Relaxed structures from a DFT study of an adlayer of chd on Ir(211)

They can include metastable forms and reference structures, such as a clean host or a free molecule. Learned potentials proposed many of the starting structures, and made any amorphous part.

A slab (C48H64Ir120), relaxed in rev-vdW-DF2 with the first 60 atoms held:
232
Lattice="13.643 0 0 -2.7286 13.3674 0 0 0 27.5" pbc="T T F"
Ir 6.822 0 6
Ir -0.273 1.337 6
Ir 6.276 2.674 6
Ir -0.819 4.01 6
Ir 5.73 5.347 6
Ir -1.364 6.684 6
Ir 5.184 8.02 6
Ir -1.91 9.357 6
Ir 4.639 10.694 6
Ir -2.456 12.031 6
Ir 2.183 0.446 6.788
Ir 8.732 1.782 6.788
Ir 1.637 3.119 6.788
Ir 8.186 4.456 6.788
Ir 1.091 5.792 6.788
Ir 7.64 7.129 6.788
Ir 0.546 8.466 6.788
Ir 7.094 9.803 6.788
Ir 0 11.139 6.788
Ir 6.549 12.476 6.788
Ir 11.187 0.891 7.575
Ir 4.093 2.228 7.575
Ir 10.642 3.565 7.575
Ir 3.547 4.901 7.575
Ir 10.096 6.238 7.575
Ir 3.002 7.575 7.575
Ir 9.55 8.912 7.575
Ir 2.456 10.248 7.575
Ir 9.004 11.585 7.575
Ir 1.91 12.922 7.575
Ir 0 0 8.363
Ir 6.549 1.337 8.363
Ir -0.546 2.674 8.363
Ir 6.003 4.01 8.363
Ir -1.091 5.347 8.363
Ir 5.457 6.684 8.363
Ir -1.637 8.02 8.363
Ir 4.912 9.357 8.363
Ir -2.183 10.694 8.363
Ir 4.366 12.031 8.363
Ir 9.004 0.446 9.151
Ir 1.91 1.782 9.151
Ir 8.459 3.119 9.151
Ir 1.364 4.456 9.151
Ir 7.913 5.792 9.151
Ir 0.819 7.129 9.151
Ir 7.367 8.466 9.151
Ir 0.273 9.803 9.151
Ir 6.822 11.139 9.151
Ir -0.273 12.476 9.151
Ir 4.366 0.891 9.938
Ir 10.914 2.228 9.938
Ir 3.82 3.565 9.938
Ir 10.369 4.901 9.938
Ir 3.274 6.238 9.938
Ir 9.823 7.575 9.938
Ir 2.729 8.912 9.938
Ir 9.277 10.248 9.938
Ir 2.183 11.585 9.938
Ir 8.732 12.922 9.938
Ir 6.807 0.001 10.714
Ir 13.355 1.33 10.692
Ir 6.268 2.665 10.703
Ir 12.797 4.015 10.702
Ir 5.708 5.338 10.693
Ir 12.263 6.685 10.716
Ir 5.171 8.014 10.69
Ir 11.725 9.349 10.702
Ir 4.613 10.699 10.7
Ir 11.165 12.02 10.695
Ir 2.175 0.434 11.491
Ir 8.713 1.767 11.483
Ir 1.611 3.104 11.489
Ir 8.152 4.463 11.495
Ir 1.062 5.795 11.485
Ir 7.634 7.119 11.491
Ir 0.528 8.45 11.48
Ir 7.071 9.79 11.489
Ir -0.035 11.144 11.491
Ir 6.519 12.48 11.486
Ir 11.194 0.911 12.293
Ir 4.083 2.195 12.303
Ir 10.645 3.58 12.283
Ir 3.546 4.903 12.274
Ir 10.086 6.263 12.325
Ir 3.009 7.592 12.291
Ir 9.54 8.882 12.3
Ir 2.463 10.26 12.279
Ir 9.004 11.59 12.276
Ir 1.902 12.94 12.316
Ir 13.068 2.698 13.037
Ir 5.454 6.669 12.979
Ir 4.885 9.384 13.034
Ir 10.911 13.354 12.979
Ir 6.545 1.326 13.084
Ir 5.992 3.982 13.067
Ir 12.542 5.352 13.104
Ir 12.006 8.012 13.084
Ir 11.45 10.662 13.077
Ir 4.356 12.036 13.103
Ir 8.439 3.085 13.768
Ir 1.371 4.427 13.76
Ir 0.256 9.771 13.764
Ir 6.837 11.113 13.763
Ir 9.043 0.39 13.918
Ir 1.798 1.741 13.882
Ir 7.832 5.806 13.909
Ir 0.858 7.071 13.918
Ir 7.255 8.429 13.873
Ir -0.358 12.478 13.908
Ir 3.732 3.536 14.515
Ir 9.205 10.226 14.514
Ir 4.394 0.934 14.646
Ir 10.836 2.287 14.591
Ir 10.197 4.842 14.58
Ir 3.381 6.247 14.62
Ir 2.651 8.961 14.585
Ir 2.02 11.519 14.573
Ir 8.842 12.94 14.625
Ir 9.88 7.653 14.665
C 0.562 1.525 15.642
C 6.008 8.197 15.623
H 0.133 2.525 15.707
H 5.578 9.195 15.676
C 6.827 5.613 15.784
C 4.928 7.162 15.844
C -1.377 12.287 15.775
C 13.117 0.494 15.858
H 0.647 4.474 15.896
C 5.345 5.801 15.892
H -0.782 9.408 15.938
H 6.145 11.158 15.891
C 10.788 12.494 15.892
H 6.606 0.38 15.991
H 7.364 2.667 16.005
H 5.694 3.252 16.029
H 7.099 4.587 16.023
H -0.904 5.324 15.996
C 0.839 6.598 16.02
H 12.004 7.001 15.998
H -1.145 11.251 16.015
H 4.578 11.984 15.988
C 6.297 13.286 16.02
C 5.867 1.149 16.209
H 12.463 3.41 16.183
C 11.359 7.844 16.244
H 4.311 10.052 16.171
C 0.115 5.331 16.394
C 5.595 12.005 16.39
H 8.513 0.797 16.456
C 6.386 2.526 16.5
C 11.461 3.138 16.526
C 2.264 6.523 16.472
H 0.343 7.486 16.454
C 3.307 9.79 16.512
C 7.723 13.234 16.472
C 10.569 4.335 16.592
H 4.884 5.15 16.642
C -1.565 9.056 16.624
C 2.439 11 16.575
H 10.335 11.831 16.637
H 12.518 0.786 16.712
H 2.355 1.936 16.74
H 4.331 7.452 16.7
H 7.794 8.617 16.68
H 10.74 0.884 16.754
C 1.471 1.295 16.836
H 2.564 7.532 16.771
C 6.917 7.987 16.817
C 4.709 0.788 16.938
C 10.124 7.59 16.895
H 11.105 5.198 17.033
C 7.278 6.511 16.965
H 3 11.848 17.01
C -0.901 13.179 16.953
H 8.976 3.01 17.077
H 8.344 6.399 17.109
H 0.824 9.71 17.056
H 0.169 13.069 17.061
H 1.82 13.098 17.104
H 9.964 6.563 17.209
H 0.434 11.402 17.346
C 9.362 3.972 17.449
H 8.554 4.694 17.377
H 9.247 9.528 17.38
C 1.226 10.663 17.428
C 2.575 5.615 17.599
C 8.041 12.352 17.618
H 6.41 8.351 17.735
H 0.947 1.631 17.756
C 3.435 9.129 17.85
C -1.754 9.604 17.839
C 11.599 2.47 17.859
C 0.187 5.078 17.902
H 3.612 5.557 17.944
H 6.793 6.105 17.878
C 9.64 8.63 17.893
C 5.665 11.743 17.897
H -1.359 12.761 17.874
C 4.247 1.631 18.045
H 12.438 1.79 18.015
C 6.416 2.812 18.002
H 4.267 8.441 18.014
H 9.076 12.336 17.977
H 6.715 3.856 18.186
H -0.345 4.154 18.172
H -1.134 10.431 18.183
H 5.168 10.796 18.153
C 1.621 5.003 18.321
C 7.096 11.721 18.335
H -0.339 5.894 18.443
H 5.099 12.53 18.441
H 3.301 1.397 18.534
H 7.18 2.185 18.509
H 8.83 8.229 18.519
C 5.071 2.54 18.599
C 10.813 9.101 18.75
C 9.777 3.782 18.907
C 2.741 9.48 18.949
C 1.62 10.46 18.89
C 10.905 2.809 18.961
H 1.886 4.434 19.217
H 7.363 11.178 19.247
H 10.08 4.748 19.362
H 11.197 8.276 19.385
H 10.484 9.894 19.442
H 1.918 11.418 19.364
H 4.786 3.052 19.523
H 8.922 3.426 19.51
H 0.755 10.094 19.472
H 11.189 2.377 19.925
H 3.019 9.049 19.916

A slab (C48H64Ir120), relaxed in rev-vdW-DF2 with the first 60 atoms held:
232
Lattice="13.643 0 0 -2.7286 13.3674 0 0 0 27.5" pbc="T T F"
Ir 6.822 0 6
Ir -0.273 1.337 6
Ir 6.276 2.674 6
Ir -0.819 4.01 6
Ir 5.73 5.347 6
Ir -1.364 6.684 6
Ir 5.184 8.02 6
Ir -1.91 9.357 6
Ir 4.639 10.694 6
Ir -2.456 12.031 6
Ir 2.183 0.446 6.788
Ir 8.732 1.782 6.788
Ir 1.637 3.119 6.788
Ir 8.186 4.456 6.788
Ir 1.091 5.792 6.788
Ir 7.64 7.129 6.788
Ir 0.546 8.466 6.788
Ir 7.094 9.803 6.788
Ir 0 11.139 6.788
Ir 6.549 12.476 6.788
Ir 11.187 0.891 7.575
Ir 4.093 2.228 7.575
Ir 10.642 3.565 7.575
Ir 3.547 4.901 7.575
Ir 10.096 6.238 7.575
Ir 3.002 7.575 7.575
Ir 9.55 8.912 7.575
Ir 2.456 10.248 7.575
Ir 9.004 11.585 7.575
Ir 1.91 12.922 7.575
Ir 0 0 8.363
Ir 6.549 1.337 8.363
Ir -0.546 2.674 8.363
Ir 6.003 4.01 8.363
Ir -1.091 5.347 8.363
Ir 5.457 6.684 8.363
Ir -1.637 8.02 8.363
Ir 4.912 9.357 8.363
Ir -2.183 10.694 8.363
Ir 4.366 12.031 8.363
Ir 9.004 0.446 9.151
Ir 1.91 1.782 9.151
Ir 8.459 3.119 9.151
Ir 1.364 4.456 9.151
Ir 7.913 5.792 9.151
Ir 0.819 7.129 9.151
Ir 7.367 8.466 9.151
Ir 0.273 9.803 9.151
Ir 6.822 11.139 9.151
Ir -0.273 12.476 9.151
Ir 4.366 0.891 9.938
Ir 10.914 2.228 9.938
Ir 3.82 3.565 9.938
Ir 10.369 4.901 9.938
Ir 3.274 6.238 9.938
Ir 9.823 7.575 9.938
Ir 2.729 8.912 9.938
Ir 9.277 10.248 9.938
Ir 2.183 11.585 9.938
Ir 8.732 12.922 9.938
Ir 6.808 0.005 10.715
Ir 13.358 1.335 10.693
Ir 6.267 2.667 10.707
Ir 12.803 4.013 10.711
Ir 5.709 5.336 10.706
Ir 12.269 6.683 10.715
Ir 5.17 8.013 10.692
Ir 11.724 9.344 10.699
Ir 4.614 10.699 10.705
Ir 11.168 12.023 10.697
Ir 2.171 0.439 11.495
Ir 8.704 1.771 11.482
Ir 1.618 3.111 11.503
Ir 8.147 4.458 11.499
Ir 1.072 5.787 11.489
Ir 7.629 7.12 11.495
Ir 0.53 8.449 11.473
Ir 7.065 9.791 11.485
Ir -0.034 11.14 11.485
Ir 6.519 12.484 11.485
Ir 11.193 0.915 12.29
Ir 4.088 2.217 12.274
Ir 10.644 3.583 12.282
Ir 3.56 4.904 12.316
Ir 10.092 6.257 12.299
Ir 3.011 7.59 12.295
Ir 9.534 8.881 12.281
Ir 2.462 10.252 12.281
Ir 9.003 11.595 12.268
Ir 1.911 12.928 12.273
Ir 13.633 0.003 12.983
Ir 5.459 6.684 12.986
Ir 4.89 9.378 13.049
Ir 6.523 1.324 13.128
Ir 13.079 2.693 13.061
Ir 5.989 3.974 13.099
Ir 12.546 5.35 13.101
Ir -1.624 8.008 13.112
Ir 11.445 10.649 13.058
Ir 4.347 12.041 13.102
Ir 8.435 3.081 13.779
Ir 1.41 4.428 13.785
Ir 0.243 9.756 13.757
Ir 6.824 11.127 13.755
Ir 9.034 0.402 13.902
Ir 1.783 1.725 13.946
Ir 7.821 5.799 13.909
Ir 0.856 7.075 13.894
Ir 7.261 8.449 13.899
Ir -0.39 12.454 13.906
Ir 4.245 0.875 14.535
Ir 9.194 10.238 14.48
Ir 10.848 2.293 14.585
Ir 3.796 3.503 14.61
Ir 10.196 4.85 14.57
Ir 3.425 6.291 14.65
Ir 9.823 7.63 14.581
Ir 2.68 8.983 14.585
Ir 1.986 11.526 14.565
Ir 8.841 12.944 14.624
C 6.145 8.298 15.731
C -1.485 12.097 15.734
C 0.671 1.423 15.788
H 0.846 4.462 15.776
C 6.787 5.611 15.787
C 13.132 0.474 15.882
H -0.776 5.171 15.936
C 5.331 5.955 15.924
C 5.002 7.327 15.903
H 5.78 9.32 15.877
H -1.345 11.012 15.855
H 5.99 11.232 15.919
C 10.698 12.445 15.882
H 0.326 2.446 15.974
H 6.916 4.539 15.994
C 0.821 6.602 15.977
H 4.48 12.155 16.026
C 6.268 13.344 16.002
H 12.471 3.438 16.138
H 4.18 10.326 16.177
C 0.244 5.255 16.325
H 9.636 7.328 16.346
H 8.509 0.888 16.375
H 0.193 7.427 16.357
C 5.506 12.115 16.412
C 4.537 1.456 16.525
H 7.134 2.437 16.489
C 11.479 3.167 16.508
C 2.229 6.709 16.451
C 3.229 9.924 16.527
C 7.69 13.268 16.462
C 10.526 4.324 16.575
H 2.451 7.77 16.617
C 10.512 8.116 16.591
C 2.126 10.941 16.585
H 6.25 0.175 16.717
H 12.511 0.776 16.716
H 10.733 0.916 16.729
C 4.129 2.878 16.703
H 4.839 5.345 16.677
H 4.341 7.644 16.701
H 10.228 11.866 16.677
H 3.708 0.786 16.789
H 3.039 3.026 16.825
H 11.999 6.603 16.767
H 9.194 9.869 16.845
H 9.054 2.86 16.941
C 7.037 7.928 16.928
H 7.929 8.556 16.925
H 0.783 9.28 16.865
C 1.421 0.939 17.047
H 8.47 6.284 17.016
C 7.386 6.433 16.964
H 10.951 10.127 16.97
H 0.193 12.705 16.973
C -0.895 12.83 16.968
H 10.962 5.209 17.074
H 2.428 11.858 17.129
C 11.589 7.505 17.203
C 10.136 9.433 17.237
H 0.007 10.804 17.22
C 5.775 0.995 17.263
H 2.256 1.591 17.31
H 8.439 4.472 17.263
C 0.951 10.274 17.313
C 9.316 3.839 17.363
C 6.766 2.121 17.488
C 7.979 12.4 17.624
C 2.565 6.002 17.697
C 11.639 2.51 17.839
C 4.842 3.597 17.765
C 0.357 4.878 17.809
H 0.718 1.058 17.895
H 0.165 3.8 17.932
H 6.979 5.99 17.895
H 6.488 8.195 17.855
C 3.453 9.276 17.853
C 5.583 11.886 17.926
H -1.26 12.309 17.877
H 12.524 1.892 18.005
H 4.417 8.792 18.031
H 9.011 12.366 17.989
H 7.632 1.767 18.065
H 5.46 0.591 18.249
C 6.078 3.251 18.17
H 3.529 6.245 18.154
H 5.045 10.972 18.21
H 4.298 4.377 18.296
C 1.702 5.215 18.362
H -0.445 5.365 18.399
C -1.503 7.987 18.443
C 7.016 11.811 18.351
H 5.066 12.708 18.463
C 9.679 3.652 18.835
H -0.547 7.577 18.781
C 10.107 9.344 18.765
C 1.312 10.105 18.79
C 10.894 2.791 18.925
C 2.635 9.425 18.911
H 6.553 3.765 19.01
H 9.292 8.67 19.107
C 11.434 8.828 19.238
H 9.888 10.335 19.193
H 9.858 4.63 19.328
H 1.975 4.799 19.337
H 0.529 9.532 19.313
H 1.344 11.091 19.299
H 7.266 11.279 19.275
H 8.84 3.192 19.388
H 11.187 2.383 19.897
H 2.95 9.053 19.892
H -1.852 9.089 20.238
